Relaxed crystal structures

Np2Pt2Bi (P4/mbm), relaxed in r2SCAN:
{"group": "P4/mbm", "cell": {"a": 7.992, "c": 3.721}, "sites": [["Np", "4g", 0.175, 0.675, 0], ["Pt", "4h", 0.3759, 0.8759, 0.5], ["Bi", "2b", 0, 0, 0.5]]}
